Relaxed point defects in XeTe2O2F10 (P21/c)

Each is one defect in a periodic cell, named by the atoms that it adds and removes. Nearby atoms may have rearranged, and its site needn't be the most stable one. Unless it was free, the lattice is the bulk crystal's, which may come from another functional.

Cl in place of one O atom (ClF40O7Te8Xe4, charge -1), loosely relaxed in r2SCAN+rVV10:
60
Lattice="0 -9.4648 0 -9.974 0 -0.0449 2.912 0 -9.9135" pbc="T T T"
Xe 2.64 -9.427 -9.777
F 2.104 -3.624 -9.803
F -1.69 -6.185 -9.668
F -4.237 -5.167 -9.253
O -0.313 -8.441 -9.164
F -4.568 -7.699 -9.134
F 0.848 -6.041 -8.884
Te -5.486 -6.242 -8.455
Te -0.691 -6.848 -8.26
F -0.085 -2.335 -8.214
F -6.33 -4.728 -7.823
F -6.032 -2.122 -7.792
F -2.217 -7.558 -7.48
F -3.518 -2.728 -7.496
F -1.072 -5.27 -7.37
F -4.295 -0.292 -7.413
Cl -6.868 -7.491 -7.16
F -4.336 -6.227 -7.005
F 1.379 -0.563 -6.961
F 0.234 -7.347 -6.728
F -1.185 -0.611 -6.727
Te -4.783 -1.813 -6.477
Te 0.164 -1.85 -6.447
O 1.559 -3.084 -6.246
F -1.145 -3.068 -5.95
F -6.015 -0.779 -5.575
O -5.283 -3.334 -5.507
F -3.468 -1.369 -5.252
F -7.878 -8.557 -4.807
F -3.572 -8.044 -4.79
Xe 1.401 -4.696 -4.836
Xe -3.674 -4.615 -4.789
F 0.259 -1.274 -4.702
F -0.992 -8.293 -4.293
F -6.124 -6.662 -4.326
O -2.063 -5.898 -4.184
O -8.689 -6.35 -3.498
Te -2.432 -7.56 -3.404
F -1.962 -2.875 -3.375
Te -7.35 -7.625 -3.299
F -7.31 -2.098 -3.269
F -6.011 -8.888 -3.09
F -6.101 -4.29 -2.774
F -2.772 -9.218 -2.667
F -4.81 -2.089 -2.657
F -3.91 -6.935 -2.46
F -8.463 -8.673 -2.283
F -0.302 -4.672 -2.278
O 0.116 -2.02 -1.984
F -1.37 -7.204 -1.944
F -6.687 -6.84 -1.757
Te -6.346 -2.713 -1.816
Te -1.217 -3.145 -1.658
F -2.63 -4.382 -1.496
F -7.837 -3.512 -1.106
F -2.517 -1.953 -0.985
O -6.639 -1.154 -0.826
F -5.274 -3.449 -0.497
F -9.417 -6.194 -0.069
Xe -4.931 -0.094 -0.048

Cl in place of one O atom (ClF40O7Te8Xe4, atomic moments summing to 0.9 μB), loosely relaxed in r2SCAN+rVV10:
60
Lattice="0 -9.4648 0 -9.974 0 -0.0449 2.912 0 -9.9135" pbc="T T T"
F -1.881 -6.138 -9.76
F 2.118 -3.569 -9.805
O -0.395 -8.293 -9.105
F -4.616 -7.63 -9.135
F 0.625 -5.833 -8.968
F -4.265 -5.09 -8.766
Te -5.637 -6.259 -8.427
Te -0.879 -6.672 -8.302
F -0.296 -2.359 -8.184
F -5.869 -2.276 -7.926
F -6.621 -4.847 -7.77
Cl -7.278 -7.656 -7.733
F -2.398 -7.378 -7.502
F -1.312 -5.066 -7.493
F -3.332 -2.523 -7.454
F -4.471 -0.232 -7.309
F 1.412 -0.666 -7.207
F -4.86 -6.542 -6.775
F 0.049 -7.086 -6.748
F -1.082 -0.553 -6.59
Te -4.781 -1.865 -6.491
Te 0.213 -1.869 -6.474
O 1.541 -3.185 -6.431
F -1.079 -2.99 -5.757
O -5.163 -3.505 -5.669
F -6.213 -1.079 -5.635
F -7.742 -8.348 -5.051
F -3.626 -1.339 -5.148
Xe -8.507 -4.747 -4.987
Xe -3.537 -4.704 -4.895
F -3.393 -8.08 -4.751
F 0.594 -1.261 -4.773
F -0.812 -8.315 -4.251
F -5.974 -6.602 -4.272
O -1.908 -5.91 -4.164
O -8.542 -6.295 -3.479
Te -7.255 -7.645 -3.414
Te -2.256 -7.574 -3.378
F -5.965 -8.965 -3.293
F -2.024 -2.766 -3.291
F -7.295 -2.26 -3.158
F -2.561 -9.228 -2.608
F -8.444 -8.79 -2.596
F -6.007 -4.382 -2.563
F -4.761 -2.153 -2.59
F -3.732 -6.963 -2.425
F -0.277 -4.487 -2.32
F -1.181 -7.188 -1.924
O 0.033 -1.912 -1.939
F -6.67 -7.082 -1.751
Te -6.273 -2.762 -1.701
Te -1.328 -3.133 -1.611
F -2.672 -4.397 -1.464
F -7.77 -3.506 -0.923
F -2.534 -1.92 -0.877
O -6.588 -1.133 -0.83
F -5.2 -3.381 -0.328
F -9.24 -5.994 -0.2
Xe -9.941 -0.272 -0.155
Xe -4.942 -9.457 -0.032

Cl in place of one O atom (ClF40O7Te8Xe4, charge +1), loosely relaxed in HSE06:
60
Lattice="0 -9.4648 0 -9.974 0 -0.0449 2.912 0 -9.9135" pbc="T T T"
Xe -2.063 -0.006 -9.933
F 2.075 -3.499 -9.751
F -1.918 -6.136 -9.717
F -4.524 -7.627 -9.179
O -0.453 -8.316 -9.135
F 0.634 -5.905 -9.109
F -4.306 -5.082 -8.569
Te -5.612 -6.34 -8.454
Te -0.842 -6.683 -8.329
F -0.355 -2.379 -8.164
Cl -7.239 -7.953 -8.112
F -5.917 -2.355 -7.97
F -6.783 -5.123 -7.745
F -1.18 -5.07 -7.509
F -3.361 -2.516 -7.531
F -2.327 -7.336 -7.44
F -4.576 -0.292 -7.369
F 1.391 -0.729 -7.259
F 0.187 -7.1 -6.854
F -5.018 -6.762 -6.771
F -1.07 -0.551 -6.577
Te -4.814 -1.931 -6.548
Te 0.187 -1.891 -6.471
O 1.475 -3.226 -6.427
O -5.107 -3.594 -5.767
F -1.11 -2.974 -5.726
F -6.251 -1.201 -5.67
F -7.667 -8.207 -5.178
F -3.674 -1.371 -5.217
Xe -8.501 -4.744 -4.988
Xe -3.507 -4.721 -4.935
F 0.609 -1.271 -4.791
F -3.363 -8.052 -4.7
F -0.793 -8.265 -4.263
F -5.938 -6.537 -4.233
O -1.899 -5.856 -4.132
Te -7.241 -7.615 -3.484
O -8.516 -6.268 -3.511
F -5.979 -8.951 -3.399
Te -2.211 -7.526 -3.365
F -1.881 -2.566 -3.221
F -7.403 -2.292 -3.053
F -8.446 -8.789 -2.729
F -2.468 -9.169 -2.559
F -4.835 -2.135 -2.588
F -6.049 -4.369 -2.486
F -3.657 -6.932 -2.376
F -0.126 -4.198 -2.256
F -1.101 -7.132 -1.941
F -6.693 -7.142 -1.789
Te -6.305 -2.75 -1.647
O -0.01 -1.67 -1.63
F -2.62 -4.35 -1.535
Te -1.346 -3.041 -1.537
F -7.761 -3.485 -0.793
F -2.564 -1.866 -0.813
O -6.605 -1.114 -0.805
F -5.179 -3.334 -0.311
F -9.138 -5.977 -0.224
Xe -0.026 -0.265 -0.176

Cl in place of one O atom (ClF40O7Te8Xe4, atomic moments summing to 0.9 μB), loosely relaxed in HSE06:
60
Lattice="0 -9.4648 0 -9.974 0 -0.0449 2.912 0 -9.9135" pbc="T T T"
Xe -2.031 -0.003 -9.932
F -1.881 -6.136 -9.761
F 2.103 -3.564 -9.813
O -0.438 -8.29 -9.115
F -4.636 -7.648 -9.144
F 0.611 -5.842 -8.966
F -4.277 -5.119 -8.793
Te -5.641 -6.277 -8.429
Te -0.889 -6.676 -8.311
F -0.305 -2.383 -8.159
F -5.844 -2.277 -7.91
F -6.598 -4.858 -7.763
Cl -7.258 -7.659 -7.729
F -2.399 -7.383 -7.516
F -1.329 -5.083 -7.5
F -3.32 -2.538 -7.448
F -4.435 -0.254 -7.304
F 1.394 -0.691 -7.195
F 0.04 -7.086 -6.766
F -4.839 -6.548 -6.794
F -1.086 -0.578 -6.581
Te -4.755 -1.874 -6.484
Te 0.203 -1.887 -6.459
O 1.513 -3.202 -6.395
O -5.115 -3.503 -5.662
F -1.081 -3.006 -5.745
F -6.175 -1.085 -5.631
F -3.604 -1.345 -5.15
F -7.736 -8.355 -5.041
Xe -8.503 -4.748 -4.983
Xe -3.532 -4.71 -4.906
F -3.387 -8.084 -4.771
F 0.574 -1.279 -4.765
F -0.823 -8.308 -4.266
F -5.982 -6.595 -4.294
O -1.939 -5.916 -4.189
O -8.528 -6.285 -3.519
Te -7.252 -7.625 -3.422
Te -2.265 -7.57 -3.402
F -5.966 -8.935 -3.291
F -2.044 -2.756 -3.276
F -7.282 -2.247 -3.13
F -2.569 -9.212 -2.628
F -8.431 -8.751 -2.583
F -4.762 -2.128 -2.563
F -3.735 -6.962 -2.455
F -5.99 -4.351 -2.545
F -0.291 -4.46 -2.326
F -1.197 -7.18 -1.955
O 0.011 -1.896 -1.927
F -6.661 -7.043 -1.778
Te -6.263 -2.743 -1.679
Te -1.341 -3.121 -1.608
F -2.67 -4.389 -1.465
F -7.76 -3.482 -0.914
F -2.54 -1.918 -0.869
O -6.56 -1.13 -0.802
F -5.198 -3.377 -0.317
F -9.259 -6.016 -0.187
Xe -9.934 -0.278 -0.159

Cl in place of one O atom (ClF40O7Te8Xe4, charge -1), loosely relaxed in HSE06:
60
Lattice="0 -9.4648 0 -9.974 0 -0.0449 2.912 0 -9.9135" pbc="T T T"
Xe 2.679 -9.433 -9.803
F 2.079 -3.631 -9.808
F -1.701 -6.199 -9.675
F -4.239 -5.19 -9.266
O -0.347 -8.444 -9.176
F -4.572 -7.706 -9.142
F 0.818 -6.063 -8.9
Te -5.48 -6.254 -8.459
Te -0.711 -6.864 -8.274
F -0.091 -2.356 -8.189
F -6.309 -4.735 -7.835
F -6.019 -2.12 -7.766
F -2.226 -7.573 -7.494
F -3.514 -2.725 -7.483
F -1.094 -5.293 -7.389
F -4.276 -0.307 -7.395
Cl -6.852 -7.481 -7.189
F -4.325 -6.229 -7.022
F 1.368 -0.586 -6.948
F 0.22 -7.36 -6.756
F -1.179 -0.638 -6.711
Te -4.768 -1.818 -6.46
Te 0.163 -1.87 -6.432
O 1.538 -3.103 -6.215
F -1.137 -3.088 -5.938
F -5.991 -0.785 -5.56
O -5.241 -3.338 -5.499
F -3.459 -1.369 -5.244
F -7.873 -8.533 -4.811
F -3.576 -8.037 -4.8
Xe 1.41 -4.692 -4.837
Xe -3.679 -4.618 -4.777
F 0.253 -1.288 -4.698
F -1.007 -8.288 -4.299
F -6.133 -6.643 -4.333
O -2.104 -5.902 -4.201
O -8.675 -6.33 -3.534
Te -2.444 -7.556 -3.42
F -1.984 -2.884 -3.359
Te -7.356 -7.6 -3.31
F -7.293 -2.085 -3.237
F -6.021 -8.856 -3.098
F -6.083 -4.256 -2.755
F -2.789 -9.204 -2.687
F -4.804 -2.067 -2.632
F -3.914 -6.929 -2.48
F -8.457 -8.647 -2.296
F -0.324 -4.665 -2.276
F -1.386 -7.203 -1.968
O 0.1 -2.03 -1.978
F -6.695 -6.818 -1.778
Te -6.329 -2.693 -1.793
Te -1.232 -3.144 -1.653
F -2.641 -4.371 -1.488
F -7.812 -3.482 -1.084
F -2.516 -1.952 -0.976
O -6.582 -1.14 -0.805
F -5.267 -3.435 -0.483
F -9.415 -6.211 -0.064
Xe -4.898 -0.1 -0.05

Br in place of one O atom (BrF40O7Te8Xe4, charge +1), loosely relaxed in r2SCAN+rVV10:
60
Lattice="0 -9.4648 0 -9.974 0 -0.0449 2.912 0 -9.9135" pbc="T T T"
F 2.116 -3.519 -9.767
F -1.892 -6.133 -9.736
F -4.481 -7.58 -9.177
O -0.396 -8.302 -9.102
F 0.652 -5.864 -9.044
F -4.252 -5.005 -8.634
Te -5.562 -6.256 -8.475
Te -0.847 -6.664 -8.309
F -0.382 -2.416 -8.195
Br -7.282 -8.01 -7.966
F -5.904 -2.331 -7.969
F -6.742 -5.024 -7.783
F -2.349 -7.34 -7.452
F -1.225 -5.049 -7.498
F -3.352 -2.523 -7.499
F -4.544 -0.266 -7.368
F 1.369 -0.756 -7.305
F 0.149 -7.074 -6.793
F -4.954 -6.637 -6.774
F -1.096 -0.571 -6.608
O 1.483 -3.239 -6.481
Te -4.811 -1.904 -6.531
Te 0.16 -1.92 -6.497
O -5.165 -3.561 -5.731
F -1.128 -3.005 -5.73
F -6.263 -1.141 -5.684
F -3.67 -1.35 -5.189
F -7.738 -8.243 -5.128
Xe -8.519 -4.755 -4.991
Xe -3.541 -4.704 -4.861
F 0.608 -1.275 -4.825
F -3.377 -8.045 -4.691
F -0.789 -8.258 -4.257
F -5.956 -6.579 -4.247
O -1.89 -5.847 -4.076
O -8.528 -6.27 -3.452
F -6.001 -8.987 -3.373
Te -7.255 -7.636 -3.441
Te -2.218 -7.54 -3.34
F -1.891 -2.613 -3.255
F -7.372 -2.259 -3.119
F -8.469 -8.796 -2.661
F -2.463 -9.207 -2.564
F -4.803 -2.151 -2.624
F -6.068 -4.378 -2.543
F -3.677 -6.973 -2.338
F -0.11 -4.251 -2.283
F -1.104 -7.161 -1.9
F -6.669 -7.14 -1.759
Te -6.296 -2.747 -1.696
O 0.012 -1.702 -1.712
Te -1.319 -3.062 -1.564
F -2.594 -4.385 -1.531
F -7.776 -3.47 -0.854
F -2.56 -1.899 -0.831
O -6.607 -1.107 -0.838
F -9.12 -5.943 -0.255
F -5.186 -3.35 -0.345
Xe -0.025 -0.304 -0.159
Xe -4.947 0.001 -0.029

Br in place of one O atom (BrF40O7Te8Xe4, atomic moments summing to 0.9 μB), loosely relaxed in r2SCAN+rVV10:
60
Lattice="0 -9.4648 0 -9.974 0 -0.0449 2.912 0 -9.9135" pbc="T T T"
F 2.105 -3.571 -9.816
F -1.719 -6.159 -9.749
F -4.542 -7.659 -9.23
F -4.264 -5.109 -9.16
O -0.314 -8.368 -9.119
F 0.769 -5.94 -8.873
Te -5.535 -6.258 -8.52
Te -0.777 -6.76 -8.279
F -0.261 -2.345 -8.198
F -6.483 -4.809 -7.874
F -5.894 -2.242 -7.882
F -2.32 -7.48 -7.548
F -3.366 -2.673 -7.474
Br -7.066 -7.742 -7.351
F -1.221 -5.169 -7.448
F -4.32 -0.299 -7.401
F 1.336 -0.607 -7.085
F -4.528 -6.3 -6.964
F 0.088 -7.215 -6.7
F -1.178 -0.61 -6.599
Te -4.73 -1.866 -6.499
Te 0.154 -1.884 -6.455
O 1.543 -3.138 -6.401
F -1.116 -3.08 -5.828
O -5.188 -3.439 -5.59
F -6.078 -0.937 -5.644
F -3.51 -1.358 -5.208
Xe -8.508 -4.739 -5.005
F -7.919 -8.55 -4.806
F -3.41 -8.079 -4.785
Xe -3.583 -4.682 -4.819
F 0.425 -1.326 -4.718
F -6.078 -6.709 -4.446
F -0.848 -8.322 -4.187
O -1.948 -5.909 -4.138
O -8.588 -6.285 -3.5
Te -2.324 -7.577 -3.371
Te -7.286 -7.608 -3.344
F -1.978 -2.737 -3.318
F -5.992 -8.917 -3.163
F -7.337 -2.072 -3.216
F -6.126 -4.265 -2.749
F -4.795 -2.083 -2.656
F -2.664 -9.229 -2.61
F -3.831 -6.959 -2.473
F -8.405 -8.602 -2.27
F -0.198 -4.405 -2.341
F -1.302 -7.193 -1.88
O -0.02 -1.805 -1.879
F -6.554 -6.832 -1.832
Te -6.326 -2.686 -1.793
Te -1.315 -3.105 -1.623
F -2.609 -4.43 -1.532
F -7.847 -3.419 -1.057
F -2.603 -1.974 -0.897
O -6.589 -1.114 -0.812
F -5.261 -3.436 -0.48
F -9.365 -6.163 -0.207
Xe -0.124 -0.21 -0.01
Xe -4.901 -0.035 -0.027

Br in place of one O atom (BrF40O7Te8Xe4, charge -1), loosely relaxed in r2SCAN+rVV10:
60
Lattice="0 -9.4648 0 -9.974 0 -0.0449 2.912 0 -9.9135" pbc="T T T"
F 2.038 -3.613 -9.817
Xe 2.651 -0.009 -9.753
F -4.127 -5.227 -9.666
F -1.623 -6.176 -9.566
F -4.414 -7.72 -9.17
O -0.229 -8.436 -9.109
F 0.922 -6.042 -8.832
Te -5.305 -6.177 -8.643
Te -0.601 -6.858 -8.182
F -0.052 -2.312 -8.208
F -6.11 -4.591 -8.149
F -6.152 -2.078 -7.701
F -3.642 -2.823 -7.526
F -2.11 -7.581 -7.378
F -4.291 -0.362 -7.41
F -4.036 -5.923 -7.308
F -0.963 -5.292 -7.269
Br -6.659 -7.396 -7.042
F 1.397 -0.585 -6.889
F 0.354 -7.377 -6.677
F -1.172 -0.604 -6.717
Te -4.82 -1.857 -6.454
Te 0.153 -1.865 -6.426
O 1.524 -3.127 -6.211
F -1.188 -3.067 -5.983
O -5.375 -3.364 -5.486
F -5.949 -0.766 -5.485
F -3.439 -1.479 -5.283
F -7.873 -8.524 -4.844
F -3.659 -8.061 -4.785
Xe 1.334 -4.736 -4.8
Xe -3.792 -4.657 -4.747
F 0.221 -1.316 -4.672
F -1.063 -8.316 -4.357
F -6.161 -6.618 -4.223
O -2.157 -5.925 -4.159
O -8.741 -6.389 -3.455
Te -2.482 -7.61 -3.415
F -2.023 -2.947 -3.402
Te -7.392 -7.654 -3.278
F -7.382 -2.048 -3.225
F -6.039 -8.904 -3.115
F -2.799 -9.284 -2.711
F -4.869 -2.099 -2.684
F -6.259 -4.254 -2.634
F -3.933 -7.01 -2.41
F -8.512 -8.756 -2.331
F -0.319 -4.668 -2.259
F -1.377 -7.281 -1.98
O 0.004 -1.991 -2.014
Te -6.4 -2.614 -1.763
F -6.73 -6.925 -1.716
Te -1.286 -3.158 -1.675
F -2.671 -4.426 -1.507
F -7.914 -3.26 -0.957
F -2.61 -1.987 -1.01
O -6.597 -0.999 -0.843
F -5.306 -3.316 -0.443
F -9.329 -6.3 -0.196
Xe -4.856 -0.014 -0.038

Br in place of one O atom (BrF40O7Te8Xe4, charge +1), loosely relaxed in HSE06:
60
Lattice="0 -9.4648 0 -9.974 0 -0.0449 2.912 0 -9.9135" pbc="T T T"
F 2.101 -3.507 -9.762
F -1.895 -6.134 -9.741
F -4.485 -7.597 -9.196
O -0.44 -8.301 -9.125
F 0.636 -5.877 -9.043
F -4.263 -5.034 -8.66
Te -5.565 -6.287 -8.487
Te -0.86 -6.673 -8.321
F -0.391 -2.43 -8.168
Br -7.26 -8.019 -7.996
F -5.885 -2.332 -7.954
F -6.722 -5.043 -7.789
F -2.352 -7.352 -7.47
F -1.242 -5.069 -7.506
F -3.344 -2.532 -7.485
F 1.357 -0.772 -7.291
F -4.52 -0.284 -7.35
F 0.129 -7.084 -6.813
F -4.933 -6.639 -6.796
F -1.096 -0.59 -6.591
Te -4.795 -1.913 -6.52
Te 0.158 -1.931 -6.483
O 1.458 -3.254 -6.442
O -5.126 -3.561 -5.721
F -1.123 -3.013 -5.713
F -6.241 -1.154 -5.68
F -3.668 -1.353 -5.18
F -7.728 -8.234 -5.129
Xe -8.512 -4.747 -4.978
Xe -3.533 -4.7 -4.886
F 0.599 -1.287 -4.817
F -3.369 -8.043 -4.705
F -0.798 -8.248 -4.263
F -5.953 -6.569 -4.267
O -1.931 -5.851 -4.095
Te -7.248 -7.616 -3.458
O -8.506 -6.256 -3.485
F -5.997 -8.961 -3.386
Te -2.225 -7.536 -3.356
F -1.902 -2.604 -3.229
F -7.361 -2.252 -3.095
F -8.449 -8.767 -2.662
F -2.475 -9.194 -2.581
F -4.801 -2.136 -2.599
F -6.052 -4.352 -2.525
F -3.681 -6.972 -2.362
F -0.131 -4.233 -2.271
F -1.119 -7.16 -1.924
F -6.656 -7.119 -1.787
Te -6.289 -2.732 -1.677
O -0.017 -1.689 -1.67
F -2.606 -4.372 -1.516
Te -1.335 -3.059 -1.549
F -7.766 -3.449 -0.846
F -2.557 -1.891 -0.814
O -6.579 -1.1 -0.825
F -9.117 -5.968 -0.261
F -5.189 -3.346 -0.335
Xe -0.02 -0.308 -0.156
Xe -4.952 -9.455 -0.044

Br in place of one O atom (BrF40O7Te8Xe4, atomic moments summing to 0.9 μB), loosely relaxed in HSE06:
60
Lattice="0 -9.4648 0 -9.974 0 -0.0449 2.912 0 -9.9135" pbc="T T T"
F -1.734 -6.164 -9.752
F 2.091 -3.57 -9.816
F -4.558 -7.669 -9.235
F -4.276 -5.129 -9.177
O -0.348 -8.368 -9.134
F 0.745 -5.953 -8.887
Te -5.538 -6.269 -8.523
Te -0.793 -6.767 -8.294
F -0.262 -2.364 -8.173
F -6.472 -4.812 -7.885
F -5.873 -2.239 -7.865
F -2.323 -7.486 -7.56
F -1.232 -5.187 -7.459
F -3.354 -2.668 -7.464
Br -7.052 -7.746 -7.387
F -4.297 -0.31 -7.381
F 1.332 -0.634 -7.074
F -4.517 -6.295 -6.984
F 0.08 -7.213 -6.726
F -1.167 -0.63 -6.586
Te -4.711 -1.87 -6.489
O 1.519 -3.16 -6.368
Te 0.154 -1.901 -6.439
F -1.11 -3.094 -5.814
O -5.137 -3.442 -5.587
F -6.057 -0.952 -5.637
F -3.498 -1.363 -5.2
Xe -8.499 -4.72 -4.98
F -7.911 -8.534 -4.807
F -3.413 -8.076 -4.794
Xe -3.582 -4.691 -4.827
F 0.418 -1.34 -4.711
F -6.088 -6.697 -4.451
F -0.865 -8.309 -4.204
O -1.981 -5.911 -4.157
O -8.578 -6.272 -3.539
Te -7.292 -7.587 -3.353
Te -2.333 -7.57 -3.388
F -1.997 -2.739 -3.295
F -6.001 -8.888 -3.171
F -7.323 -2.06 -3.192
F -6.109 -4.234 -2.738
F -2.67 -9.212 -2.627
F -4.793 -2.065 -2.637
F -3.831 -6.956 -2.489
F -8.402 -8.574 -2.277
F -0.219 -4.394 -2.328
F -1.316 -7.187 -1.904
F -6.565 -6.811 -1.852
O -0.034 -1.81 -1.869
Te -6.313 -2.669 -1.777
Te -1.331 -3.106 -1.61
F -2.62 -4.424 -1.516
F -7.829 -3.396 -1.048
F -2.602 -1.973 -0.883
O -6.546 -1.106 -0.798
F -5.258 -3.425 -0.473
F -9.371 -6.184 -0.2
Xe -0.093 -0.268 -0.009
Xe -4.886 -0.034 -0.034

Br in place of one O atom (BrF40O7Te8Xe4, charge -1), loosely relaxed in HSE06:
60
Lattice="0 -9.4648 0 -9.974 0 -0.0449 2.912 0 -9.9135" pbc="T T T"
F 2.019 -3.613 -9.815
Xe 2.693 -9.464 -9.717
F -4.137 -5.248 -9.686
F -1.636 -6.181 -9.574
F -4.42 -7.725 -9.178
O -0.278 -8.438 -9.128
F 0.898 -6.062 -8.847
Te -5.301 -6.185 -8.65
Te -0.621 -6.869 -8.203
F -6.104 -4.604 -8.161
F -0.07 -2.34 -8.183
F -6.128 -2.089 -7.683
F -3.631 -2.835 -7.506
F -2.118 -7.588 -7.395
F -4.268 -0.387 -7.396
F -4.031 -5.921 -7.328
F -0.974 -5.31 -7.286
Br -6.639 -7.378 -7.072
F 1.385 -0.613 -6.883
F 0.34 -7.384 -6.71
F -1.17 -0.632 -6.707
Te -4.803 -1.871 -6.44
Te 0.148 -1.886 -6.413
O 1.501 -3.143 -6.186
F -1.183 -3.085 -5.964
O -5.326 -3.378 -5.477
F -5.928 -0.778 -5.485
F -3.435 -1.485 -5.27
F -7.865 -8.494 -4.855
F -3.653 -8.06 -4.795
Xe 1.358 -4.716 -4.797
Xe -3.775 -4.666 -4.742
F 0.216 -1.321 -4.673
F -1.076 -8.307 -4.368
F -6.167 -6.602 -4.238
O -2.185 -5.932 -4.173
O -8.723 -6.363 -3.492
Te -2.489 -7.607 -3.428
F -2.046 -2.945 -3.379
Te -7.396 -7.629 -3.293
F -7.364 -2.038 -3.198
F -6.05 -8.876 -3.132
F -2.812 -9.271 -2.727
F -4.866 -2.079 -2.662
F -6.236 -4.228 -2.612
F -3.938 -7.012 -2.433
F -8.506 -8.725 -2.347
F -0.346 -4.657 -2.256
F -1.391 -7.283 -1.998
O -0.01 -1.993 -2.001
F -6.737 -6.908 -1.739
Te -1.301 -3.15 -1.662
Te -6.385 -2.598 -1.745
F -2.679 -4.412 -1.488
F -2.61 -1.98 -0.994
F -7.893 -3.236 -0.941
O -6.557 -0.992 -0.831
F -5.306 -3.305 -0.429
F -9.33 -6.312 -0.19
Xe -4.86 -0.03 -0.027

As in place of one Te atom (AsF40O8Te7Xe4, charge -1), loosely relaxed in r2SCAN+rVV10:
60
Lattice="0 -9.4648 0 -9.974 0 -0.0449 2.912 0 -9.9135" pbc="T T T"
Xe 2.909 -0.023 -9.907
F -1.924 -6.165 -9.651
F 2.077 -3.476 -9.706
O -0.428 -8.389 -9.167
F -4.488 -7.661 -9.174
F 0.67 -5.948 -9.228
O -7.079 -7.904 -8.469
Te -5.793 -6.549 -8.461
Te -0.745 -6.771 -8.354
F -4.526 -5.212 -8.367
F -0.344 -2.325 -8.151
F -5.986 -2.386 -7.979
F -7.005 -5.369 -7.71
F -1.011 -5.141 -7.492
F -3.411 -2.597 -7.531
F -4.586 -0.33 -7.42
F -2.203 -7.367 -7.346
F 1.397 -0.637 -7.203
F 0.377 -7.159 -6.919
F -5.248 -7.019 -6.751
Te -4.864 -1.954 -6.575
Te 0.204 -1.836 -6.456
F -1.089 -0.518 -6.53
O 1.523 -3.158 -6.428
O -5.216 -3.6 -5.75
F -1.088 -2.958 -5.728
F -6.276 -1.169 -5.689
F -3.693 -1.401 -5.253
F -7.666 -8.2 -5.188
Xe -8.479 -4.713 -4.967
Xe -3.545 -4.702 -4.951
F 0.606 -1.241 -4.752
F -3.377 -8.047 -4.682
F -0.794 -8.258 -4.263
F -5.948 -6.51 -4.226
O -1.875 -5.84 -4.183
Te -7.246 -7.614 -3.482
O -8.556 -6.281 -3.498
F -5.965 -8.938 -3.414
Te -2.207 -7.486 -3.36
F -1.806 -2.424 -3.205
F -7.381 -2.325 -3.007
F -8.463 -8.793 -2.742
F -4.947 -2.121 -2.567
F -2.467 -9.116 -2.524
F -6.041 -4.323 -2.525
F -3.657 -6.859 -2.385
F -0.067 -4.095 -2.254
F -1.078 -7.059 -1.957
F -6.699 -7.14 -1.784
As -6.319 -2.801 -1.697
F -2.528 -4.235 -1.579
Te -1.256 -2.899 -1.499
O 0.043 -1.552 -1.509
O -6.702 -1.212 -0.873
F -7.671 -3.499 -0.847
F -2.546 -1.784 -0.771
F -5.232 -3.281 -0.415
F -9.125 -5.977 -0.253
Xe -5.096 -0.149 -0.123

As in place of one Te atom (AsF40O8Te7Xe4, charge +1), loosely relaxed in r2SCAN+rVV10:
60
Lattice="0 -9.4648 0 -9.974 0 -0.0449 2.912 0 -9.9135" pbc="T T T"
F -2.181 -3.475 -9.912
F 1.952 -3.479 -9.778
F -1.973 -6.21 -9.676
Xe -1.981 -0.039 -9.703
F 0.596 -5.924 -9.278
F -4.549 -7.696 -9.224
O -0.399 -8.331 -9.131
Te -5.837 -6.529 -8.554
F -4.53 -5.207 -8.558
O -7.167 -7.849 -8.521
Te -0.796 -6.631 -8.318
F -0.338 -2.258 -8.167
F -5.967 -2.367 -8.056
F -7.022 -5.303 -7.849
F -3.407 -2.48 -7.574
F -1.109 -4.992 -7.545
F -2.216 -7.321 -7.354
F -4.694 -0.293 -7.325
F 1.424 -0.633 -7.192
F 0.343 -7.047 -6.937
F -5.278 -6.935 -6.841
Te -4.91 -1.977 -6.583
O 1.492 -3.211 -6.51
F -1.031 -0.481 -6.506
Te 0.231 -1.834 -6.449
O -5.19 -3.687 -5.878
F -1.092 -2.932 -5.751
F -6.375 -1.337 -5.663
F -7.671 -8.089 -5.295
F -3.788 -1.459 -5.206
Xe -3.498 -4.807 -5.123
Xe -8.469 -4.72 -5.009
F -3.343 -8.115 -4.734
F 0.681 -1.315 -4.732
F -0.755 -8.306 -4.283
O -1.838 -5.901 -4.302
F -5.889 -6.516 -4.219
F -5.987 -9.005 -3.567
Te -7.222 -7.632 -3.56
O -8.458 -6.228 -3.463
Te -2.182 -7.524 -3.42
F -1.902 -2.424 -3.275
F -8.468 -8.819 -2.877
F -5.323 -2.324 -2.672
F -2.46 -9.124 -2.523
F -3.638 -6.87 -2.466
F -0.127 -4.067 -2.313
F -5.44 -4.719 -2.11
F -1.077 -7.04 -2.017
F -6.653 -7.295 -1.827
F -2.617 -4.246 -1.675
F -7.586 -3.645 -1.569
Te -1.349 -2.895 -1.575
O -0.079 -1.533 -1.524
As -5.957 -3.267 -1.429
F -7.317 -0.94 -1.431
F -2.725 -1.841 -0.875
O -6.511 -1.67 -0.499
F -9.14 -5.994 -0.367
Xe -0.097 -9.428 -0.023
